Relaxed structures: I41md NbAs(101) on P63/mmc Ti2AlC(0001)

5 cells of NbAs(101) on 13 of Ti2AlC(0001), with [13-1] along [5-4-10]; the film is strained by +1.3% and −1.9% in the plane and +0.5% along its normal. The learned potential PET-MAD placed the film on the substrate, for up to three pairs of terminations. DFT then relaxed up to 6 Å on each side of the interface, with the rest of the substrate held and the rest of the film rigid, and the same atoms of each slab alone.

The interface (26 Al, 40 As, 26 C, 40 Nb and 52 Ti atoms), relaxed in r2SCAN+rVV10:
184
Lattice="-1.526 7.9293 0 -12.208 -5.2862 0 0 0 40.32" pbc="T T F"
Al -12.202 -3.526 7.317
Al -9.15 -3.526 7.317
Al -10.676 -0.883 7.317
Al -7.624 -0.883 7.317
Al -4.572 -0.883 7.317
Al -12.202 1.76 7.317
Al -9.15 1.76 7.317
Al -6.098 1.76 7.317
Al -3.046 1.76 7.317
Al -7.624 4.403 7.317
Al -4.572 4.403 7.317
Al -1.52 4.403 7.317
Al -3.046 7.046 7.317
Ti -10.681 -4.406 9.55
Ti -12.207 -1.762 9.55
Ti -9.155 -1.762 9.55
Ti -6.103 -1.762 9.55
Ti -10.681 0.881 9.55
Ti -7.629 0.881 9.55
Ti -4.577 0.881 9.55
Ti -1.525 0.881 9.55
Ti -9.155 3.524 9.55
Ti -6.103 3.524 9.55
Ti -3.051 3.524 9.55
Ti -4.577 6.167 9.55
Ti -1.525 6.167 9.55
C -10.681 -2.644 10.713
C -7.629 -2.644 10.713
C -12.207 -0.001 10.713
C -9.155 -0.001 10.713
C -6.103 -0.001 10.713
C -3.051 -0.001 10.713
C -10.681 2.642 10.713
C -7.629 2.642 10.713
C -4.577 2.642 10.713
C -1.525 2.642 10.713
C -6.103 5.286 10.713
C -3.051 5.285 10.713
C -1.525 7.929 10.713
Ti -12.207 -3.525 11.86
Ti -9.155 -3.525 11.86
Ti -10.681 -0.881 11.86
Ti -7.629 -0.881 11.86
Ti -4.577 -0.882 11.86
Ti -12.207 1.762 11.86
Ti -9.155 1.762 11.86
Ti -6.103 1.762 11.86
Ti -3.051 1.762 11.86
Ti -7.629 4.405 11.86
Ti -4.577 4.405 11.86
Ti -1.525 4.405 11.86
Ti -3.051 7.048 11.86
Al -10.682 -4.405 14.109
Al -12.208 -1.762 14.109
Al -9.156 -1.762 14.109
Al -6.104 -1.762 14.109
Al -10.682 0.881 14.109
Al -7.63 0.881 14.109
Al -4.578 0.881 14.109
Al -1.526 0.881 14.109
Al -9.156 3.524 14.109
Al -6.104 3.524 14.109
Al -3.052 3.524 14.109
Al -4.578 6.167 14.109
Al -1.526 6.167 14.109
Ti -12.225 -3.503 16.396
Ti -9.173 -3.509 16.36
Ti -10.696 -0.861 16.382
Ti -7.653 -0.875 16.369
Ti -4.563 -0.91 16.377
Ti -3.059 1.739 16.384
Ti -12.201 1.788 16.375
Ti -9.144 1.757 16.367
Ti -6.103 1.765 16.384
Ti -7.598 4.388 16.37
Ti -4.566 4.4 16.408
Ti -1.521 4.415 16.38
Ti -3.05 7.055 16.416
C -10.693 -2.615 17.539
C -7.658 -2.635 17.459
C -12.197 0.021 17.503
C -9.142 0.008 17.541
C -6.134 -0.019 17.455
C -3.07 -0.033 17.545
C -7.591 2.623 17.539
C -4.585 2.63 17.51
C -1.539 2.634 17.508
C -10.677 2.673 17.493
C -3.034 5.302 17.544
C -12.206 -5.255 17.553
C -6.085 5.25 17.551
Ti -6.121 -1.817 18.599
Ti -4.649 0.818 18.637
Ti -9.097 3.521 18.591
Ti -3.025 3.512 18.646
Ti -10.687 -4.355 18.672
Ti -12.243 -1.744 18.728
Ti -9.234 -1.734 18.7
Ti -10.636 0.919 18.682
Ti -1.574 0.859 18.729
Ti -1.435 6.205 18.666
Ti -7.631 0.878 18.755
Ti -6.069 3.492 18.802
Ti -4.567 6.113 18.755
As -8.274 -3.144 20.643
As -6.099 -0.422 20.641
As -11.967 2.048 20.636
As -3.875 2.129 20.636
As -1.792 4.694 20.621
Nb -9.344 2.208 21.129
Nb -11.422 -0.447 21.168
Nb -3.553 -0.393 21.181
Nb -1.329 2.225 21.201
Nb -7.188 4.896 21.151
Nb -6.205 1.821 21.825
Nb -4.116 4.412 21.79
Nb -2.008 7.035 21.828
Nb -10.52 -3.491 21.877
Nb -8.349 -0.831 21.861
As -7.995 3.318 23.025
As -12.239 -1.948 23.083
As -10.116 0.684 23.051
As -2.168 0.682 23.069
As -5.846 5.958 23.058
As -9.036 -2.483 23.812
As -6.899 0.175 23.808
As -12.715 2.787 23.804
As -4.772 2.816 23.802
As -2.648 5.433 23.801
Nb -6.501 -2.37 24.416
Nb -12.306 0.27 24.429
Nb -4.357 0.276 24.411
Nb -10.169 2.912 24.424
Nb -2.226 2.912 24.423
Nb -11.19 -2.922 25.247
Nb -9.057 -0.264 25.239
Nb -1.128 -0.277 25.247
Nb -6.928 2.385 25.236
Nb -4.792 5.022 25.249
As -5.07 -1.35 26.351
As -10.868 1.293 26.351
As -2.933 1.293 26.351
As -8.732 3.936 26.351
As -0.797 3.936 26.351
As -11.921 -4.513 27.185
As -9.784 -1.87 27.185
As -7.648 0.773 27.185
As -5.511 3.416 27.185
As -3.375 6.059 27.185
Nb -7.243 -1.762 27.74
Nb -13.042 0.881 27.74
Nb -5.106 0.881 27.74
Nb -10.905 3.524 27.74
Nb -2.97 3.524 27.74
Nb -11.958 -2.281 28.582
Nb -9.822 0.362 28.582
Nb -1.886 0.362 28.582
Nb -7.685 3.005 28.582
Nb -5.549 5.648 28.582
As -7.977 -3.353 29.648
As -5.841 -0.71 29.648
As -11.639 1.933 29.648
As -3.704 1.933 29.648
As -1.568 4.577 29.648
As -10.555 -1.237 30.575
As -8.418 1.406 30.575
As -0.483 1.406 30.575
As -6.282 4.049 30.575
As -4.145 6.692 30.575
Nb -10.102 -3.799 31.109
Nb -7.966 -1.156 31.109
Nb -5.829 1.487 31.109
Nb -3.693 4.13 31.109
Nb -1.556 6.773 31.109
Nb -12.841 -1.563 31.798
Nb -4.906 -1.563 31.798
Nb -10.704 1.08 31.798
Nb -2.769 1.08 31.798
Nb -8.568 3.723 31.798
As -8.641 -2.775 33.084
As -6.505 -0.132 33.084
As -12.303 2.511 33.084
As -4.368 2.511 33.084
As -2.232 5.154 33.084

The strained slab of I41md NbAs(101) alone (40 As and 40 Nb atoms), relaxed in r2SCAN+rVV10:
80
Lattice="-1.526 7.9293 0 -12.208 -5.2862 0 0 0 25.6" pbc="T T F"
As -1.88 4.834 6.55
As -8.289 -3.096 6.551
As -6.152 -0.453 6.55
As -11.951 2.191 6.55
As -4.016 2.191 6.55
Nb -11.588 -0.287 7.172
Nb -3.652 -0.287 7.171
Nb -9.451 2.356 7.171
Nb -1.515 2.356 7.171
Nb -7.314 4.999 7.171
Nb -10.439 -3.532 7.921
Nb -8.303 -0.889 7.921
Nb -6.166 1.754 7.921
Nb -4.03 4.397 7.921
Nb -1.894 7.04 7.921
As -12.239 -1.959 9.001
As -10.103 0.684 9.001
As -2.167 0.684 9.001
As -7.966 3.327 9.001
As -5.83 5.97 9.001
As -9.031 -2.477 9.852
As -6.895 0.166 9.852
As -12.694 2.809 9.852
As -4.758 2.809 9.852
As -2.622 5.452 9.852
Nb -6.485 -2.372 10.384
Nb -12.284 0.272 10.384
Nb -4.349 0.272 10.384
Nb -10.148 2.915 10.384
Nb -2.213 2.915 10.384
Nb -11.213 -2.884 11.22
Nb -9.077 -0.241 11.22
Nb -1.142 -0.241 11.22
Nb -6.941 2.402 11.22
Nb -4.804 5.045 11.22
As -5.08 -1.328 12.331
As -10.879 1.315 12.331
As -2.944 1.315 12.331
As -8.742 3.958 12.331
As -0.807 3.958 12.331
As -11.931 -4.491 13.165
As -9.795 -1.848 13.165
As -7.658 0.795 13.165
As -5.522 3.438 13.165
As -3.385 6.081 13.165
Nb -7.253 -1.74 13.72
Nb -13.052 0.903 13.72
Nb -5.117 0.903 13.72
Nb -10.915 3.546 13.72
Nb -2.98 3.546 13.72
Nb -11.968 -2.259 14.562
Nb -9.832 0.384 14.562
Nb -1.897 0.384 14.562
Nb -7.695 3.027 14.562
Nb -5.559 5.67 14.562
As -7.987 -3.331 15.628
As -5.851 -0.688 15.628
As -11.65 1.956 15.628
As -3.715 1.956 15.628
As -1.578 4.599 15.628
As -10.565 -1.215 16.555
As -8.428 1.428 16.555
As -0.493 1.428 16.555
As -6.292 4.071 16.555
As -4.156 6.714 16.555
Nb -10.112 -3.777 17.089
Nb -7.976 -1.134 17.089
Nb -5.839 1.509 17.089
Nb -3.703 4.152 17.089
Nb -1.567 6.795 17.089
Nb -12.851 -1.541 17.778
Nb -4.916 -1.541 17.778
Nb -10.715 1.102 17.778
Nb -2.78 1.102 17.778
Nb -8.578 3.745 17.778
As -8.651 -2.753 19.064
As -6.515 -0.11 19.064
As -12.314 2.533 19.064
As -4.378 2.533 19.064
As -2.242 5.176 19.064

The interface (26 Al, 40 As, 26 C, 40 Nb and 52 Ti atoms), relaxed in r2SCAN+rVV10:
184
Lattice="-1.526 7.9293 0 -12.208 -5.2862 0 0 0 38.4" pbc="T T F"
Al -12.202 -3.526 6.689
Al -9.15 -3.526 6.689
Al -10.676 -0.883 6.689
Al -7.624 -0.883 6.689
Al -4.572 -0.883 6.689
Al -12.202 1.76 6.689
Al -9.15 1.76 6.689
Al -6.098 1.76 6.689
Al -3.046 1.76 6.689
Al -7.624 4.403 6.689
Al -4.572 4.403 6.689
Al -1.52 4.403 6.689
Al -3.046 7.046 6.689
Ti -10.681 -4.406 8.922
Ti -12.207 -1.762 8.922
Ti -9.155 -1.762 8.922
Ti -6.103 -1.762 8.922
Ti -10.681 0.881 8.922
Ti -7.629 0.881 8.922
Ti -4.577 0.881 8.922
Ti -1.525 0.881 8.922
Ti -9.155 3.524 8.922
Ti -6.103 3.524 8.922
Ti -3.051 3.524 8.922
Ti -4.577 6.167 8.922
Ti -1.525 6.167 8.922
C -10.681 -2.644 10.085
C -7.629 -2.644 10.085
C -12.207 -0.001 10.085
C -9.155 -0.001 10.085
C -6.103 -0.001 10.085
C -3.051 -0.001 10.085
C -10.681 2.642 10.085
C -7.629 2.642 10.085
C -4.577 2.642 10.085
C -1.525 2.642 10.085
C -6.103 5.286 10.085
C -3.051 5.285 10.085
C -1.525 7.929 10.085
Ti -12.207 -3.525 11.231
Ti -9.155 -3.525 11.231
Ti -10.681 -0.881 11.231
Ti -7.629 -0.881 11.231
Ti -4.577 -0.882 11.231
Ti -12.207 1.762 11.231
Ti -9.155 1.762 11.231
Ti -6.103 1.762 11.231
Ti -3.051 1.762 11.231
Ti -7.629 4.405 11.231
Ti -4.577 4.405 11.231
Ti -1.525 4.405 11.231
Ti -3.051 7.048 11.231
Al -10.682 -4.405 13.48
Al -12.208 -1.762 13.48
Al -9.156 -1.762 13.48
Al -6.104 -1.762 13.48
Al -10.682 0.881 13.48
Al -7.63 0.881 13.48
Al -4.578 0.881 13.48
Al -1.526 0.881 13.48
Al -9.156 3.524 13.48
Al -6.104 3.524 13.48
Al -3.052 3.524 13.48
Al -4.578 6.167 13.48
Al -1.526 6.167 13.48
Ti -7.646 -0.891 15.737
Ti -4.564 -0.92 15.732
Ti -6.124 1.736 15.735
Ti -3.049 1.728 15.736
Ti -7.62 4.375 15.748
Ti -4.585 4.388 15.712
Ti -1.505 4.401 15.746
Ti -3.045 7.066 15.72
Ti -12.206 -3.482 15.758
Ti -9.14 -3.51 15.752
Ti -10.712 -0.837 15.789
Ti -12.175 1.776 15.769
Ti -9.171 1.778 15.781
C -6.125 -0.04 16.822
C -4.601 2.584 16.808
C -3.046 5.285 16.815
C -12.194 -5.227 16.869
C -10.697 -2.581 16.906
C -7.619 -2.646 16.906
C -9.17 0.03 16.915
C -3.042 -0.028 16.912
C -7.608 2.63 16.924
C -1.547 2.632 16.927
C -6.066 5.249 16.909
C -12.217 0.012 16.967
C -10.659 2.66 16.96
Ti -3.123 3.52 17.946
Ti -10.63 -4.319 17.99
Ti -6.061 -1.833 17.986
Ti -9.168 -1.719 18.003
Ti -4.624 0.772 17.997
Ti -4.507 6.13 18.041
Ti -1.542 6.241 17.965
Ti -7.659 0.874 18.052
Ti -1.526 0.851 18.065
Ti -9.085 3.51 18.101
Ti -6.049 3.486 18.069
Ti -12.298 -1.769 18.158
Ti -10.688 0.884 18.197
As -8.82 -3.175 19.909
As -6.531 -0.377 19.905
As -12.404 2.101 19.888
As -4.326 2.302 19.874
As -2.196 4.798 19.874
As -9.162 1.747 20.323
As -7.112 4.425 20.303
As -11.255 -0.915 20.413
As -3.446 -0.872 20.407
As -1.245 1.722 20.493
Nb -8.769 -0.789 21.124
Nb -6.626 1.902 21.067
Nb -4.519 4.508 21.053
Nb -2.419 7.081 21.102
Nb -10.968 -3.487 21.176
Nb -9.152 3.889 21.945
Nb -5.521 -1.387 21.969
Nb -11.262 1.243 21.967
Nb -3.371 1.272 21.999
Nb -1.186 3.904 22.009
As -7.308 0.229 23.042
As -5.188 2.867 23.035
As -3.064 5.459 23.043
As -9.448 -2.458 23.051
As -13.133 2.784 23.057
As -12.004 -0.342 23.916
As -4.096 -0.341 23.898
As -9.879 2.31 23.896
As -1.944 2.296 23.91
As -7.756 4.951 23.893
Nb -11.608 -2.883 24.431
Nb -9.467 -0.225 24.423
Nb -1.554 -0.238 24.437
Nb -7.345 2.426 24.426
Nb -5.218 5.062 24.436
Nb -8.41 -3.383 25.267
Nb -6.274 -0.74 25.267
Nb -12.072 1.903 25.267
Nb -4.137 1.903 25.267
Nb -2.001 4.546 25.267
As -12.349 -4.471 26.377
As -10.212 -1.827 26.377
As -8.076 0.816 26.377
As -5.94 3.459 26.377
As -3.803 6.102 26.377
As -7.058 -2.297 27.219
As -12.857 0.346 27.219
As -4.922 0.346 27.219
As -10.72 2.989 27.219
As -2.785 2.989 27.219
Nb -12.433 -2.2 27.673
Nb -10.296 0.443 27.673
Nb -2.361 0.443 27.673
Nb -8.16 3.086 27.673
Nb -6.024 5.729 27.673
Nb -9.191 -2.737 28.658
Nb -7.055 -0.094 28.658
Nb -12.853 2.549 28.658
Nb -4.918 2.549 28.658
Nb -2.782 5.192 28.658
As -11.045 -1.137 29.528
As -3.11 -1.137 29.528
As -8.909 1.506 29.528
As -0.974 1.506 29.528
As -6.773 4.149 29.528
As -7.79 -1.69 30.74
As -5.654 0.953 30.74
As -11.453 3.596 30.74
As -3.517 3.596 30.74
As -1.381 6.239 30.74
Nb -5.115 -1.698 31.043
Nb -10.913 0.945 31.043
Nb -2.978 0.945 31.043
Nb -8.777 3.588 31.043
Nb -0.842 3.588 31.043
Nb -10.274 -1.852 31.741
Nb -8.137 0.792 31.741
Nb -0.202 0.792 31.741
Nb -6.001 3.435 31.741
Nb -3.864 6.078 31.741

The strained slab of I41md NbAs(101) alone (40 As and 40 Nb atoms), relaxed in r2SCAN+rVV10:
80
Lattice="-1.526 7.9293 0 -12.208 -5.2862 0 0 0 25.6" pbc="T T F"
As -8.628 -3.136 6.818
As -6.491 -0.493 6.818
As -12.29 2.15 6.818
As -4.355 2.15 6.818
As -2.218 4.793 6.818
As -11.261 -0.97 7.635
As -3.326 -0.97 7.636
As -9.124 1.673 7.635
As -1.189 1.673 7.635
As -6.988 4.316 7.635
Nb -10.847 -3.521 8.168
Nb -8.71 -0.878 8.168
Nb -6.574 1.765 8.168
Nb -4.437 4.408 8.168
Nb -2.301 7.051 8.168
Nb -5.503 -1.376 8.973
Nb -11.302 1.267 8.973
Nb -3.367 1.267 8.973
Nb -9.166 3.91 8.973
Nb -1.23 3.91 8.973
As -9.442 -2.467 10.124
As -7.306 0.176 10.124
As -13.105 2.819 10.124
As -5.169 2.819 10.124
As -3.033 5.462 10.124
As -12.029 -0.334 10.969
As -4.094 -0.334 10.969
As -9.892 2.309 10.969
As -1.957 2.309 10.969
As -7.756 4.952 10.969
Nb -11.617 -2.874 11.517
Nb -9.48 -0.231 11.517
Nb -1.545 -0.231 11.517
Nb -7.344 2.413 11.517
Nb -5.207 5.056 11.517
Nb -8.403 -3.392 12.353
Nb -6.266 -0.749 12.353
Nb -12.065 1.895 12.353
Nb -4.13 1.895 12.353
Nb -1.994 4.538 12.353
As -12.341 -4.479 13.464
As -10.205 -1.836 13.464
As -8.069 0.807 13.464
As -5.932 3.45 13.464
As -3.796 6.093 13.464
As -7.051 -2.305 14.306
As -12.85 0.338 14.306
As -4.914 0.338 14.306
As -10.713 2.981 14.306
As -2.778 2.981 14.306
Nb -12.425 -2.209 14.76
Nb -10.289 0.434 14.76
Nb -2.354 0.434 14.76
Nb -8.153 3.077 14.76
Nb -6.016 5.721 14.76
Nb -9.184 -2.746 15.745
Nb -7.047 -0.103 15.745
Nb -12.846 2.54 15.745
Nb -4.911 2.54 15.745
Nb -2.775 5.183 15.745
As -11.038 -1.146 16.615
As -3.103 -1.146 16.615
As -8.902 1.497 16.615
As -0.967 1.497 16.615
As -6.765 4.14 16.615
As -7.783 -1.699 17.826
As -5.646 0.944 17.826
As -11.445 3.587 17.826
As -3.51 3.587 17.826
As -1.374 6.231 17.826
Nb -5.107 -1.707 18.13
Nb -10.906 0.936 18.13
Nb -2.971 0.936 18.13
Nb -8.77 3.579 18.13
Nb -0.834 3.579 18.13
Nb -10.266 -1.86 18.828
Nb -8.13 0.783 18.828
Nb -0.195 0.783 18.828
Nb -5.994 3.426 18.828
Nb -3.857 6.069 18.828
